Relaxed structures: Pa-3 PdSb2(100) on Fm-3m Au(100)

1 cell of PdSb2(100) on 5 of Au(100), with [001] along [01-3]; the film is strained by +0.1% and +0.1% in the plane and +0.0% along its normal. The learned potential PET-MAD placed the film on the substrate, for up to three pairs of terminations. DFT then relaxed up to 6 Å on each side of the interface, with the rest of the substrate held and the rest of the film rigid, and the same atoms of each slab alone.

The interface (30 Au, 8 Pd and 16 Sb atoms), relaxed in r2SCAN+rVV10:
54
Lattice="2.9074 5.8147 0 -5.8147 2.9074 0 0 0 38.4" pbc="T T F"
Au -1.451 1.448 7.497
Au -4.358 4.355 7.497
Au -1.451 4.355 7.497
Au 1.456 4.355 7.497
Au -1.451 7.262 7.497
Au -2.906 2.9 9.534
Au 0.001 2.9 9.534
Au -2.906 5.807 9.534
Au 0.001 5.807 9.534
Au -2.906 8.715 9.534
Au -1.447 1.457 11.602
Au -4.354 4.364 11.602
Au -1.447 4.364 11.602
Au 1.46 4.364 11.602
Au -1.447 7.271 11.602
Au 0.003 2.923 13.645
Au -2.891 5.821 13.648
Au -5.806 2.909 13.659
Au -2.914 2.907 13.653
Au 0.007 5.83 13.657
Au -1.479 1.468 15.677
Au -4.349 4.366 15.687
Au -1.436 4.398 15.688
Au 1.478 4.361 15.697
Au -1.451 7.262 15.773
Au -0.106 0.07 17.692
Au -0.048 2.948 17.676
Au -2.831 2.839 17.779
Au -2.764 5.702 17.799
Au 0 5.858 18.037
Sb 1.428 3.863 19.751
Sb -4.428 3.194 19.923
Pd 1.716 6.36 20.518
Pd -2.61 4.919 20.575
Sb -0.838 3.058 21.3
Sb -0.794 6.663 21.281
Sb 2.11 5.217 22.946
Sb -3.732 4.503 22.987
Pd 0.281 3.43 23.733
Pd -1.15 7.779 23.738
Sb -1.518 1.621 24.531
Sb -1.503 5.256 24.543
Sb -4.42 3.094 26.17
Sb 1.408 3.817 26.166
Pd -2.616 4.931 26.96
Pd 1.793 6.361 26.957
Sb -0.882 3.074 27.798
Sb -0.732 6.632 27.807
Sb -3.467 5.067 29.505
Sb 2.414 5.764 29.502
Pd -3.748 2.499 29.9
Pd 0.529 3.998 29.893
Sb -1.286 2.359 30.865
Sb -1.063 5.876 30.867

The strained slab of Pa-3 PdSb2(100) alone (8 Pd and 16 Sb atoms), relaxed in r2SCAN+rVV10:
24
Lattice="2.9074 5.8147 0 -5.8147 2.9074 0 0 0 25.6" pbc="T T F"
Sb -4.274 3.759 7.332
Sb 1.817 4.348 7.331
Pd -0.937 0.981 8.22
Pd -2.409 5.352 8.221
Sb -0.578 3.526 8.662
Sb -0.588 7.165 8.663
Sb -3.774 4.529 10.38
Sb 2.132 5.211 10.378
Pd -4.035 2.019 11.197
Pd 0.28 3.496 11.195
Sb -1.508 1.651 11.953
Sb -1.531 5.296 11.955
Sb -4.433 3.112 13.613
Sb 1.395 3.835 13.609
Pd -1.127 0.564 14.399
Pd -2.629 4.948 14.403
Sb -0.895 3.092 15.241
Sb -0.745 6.649 15.249
Sb -3.48 5.085 16.947
Sb 2.401 5.782 16.945
Pd -3.761 2.517 17.343
Pd 0.516 4.016 17.335
Sb -1.299 2.377 18.308
Sb -1.075 5.894 18.31
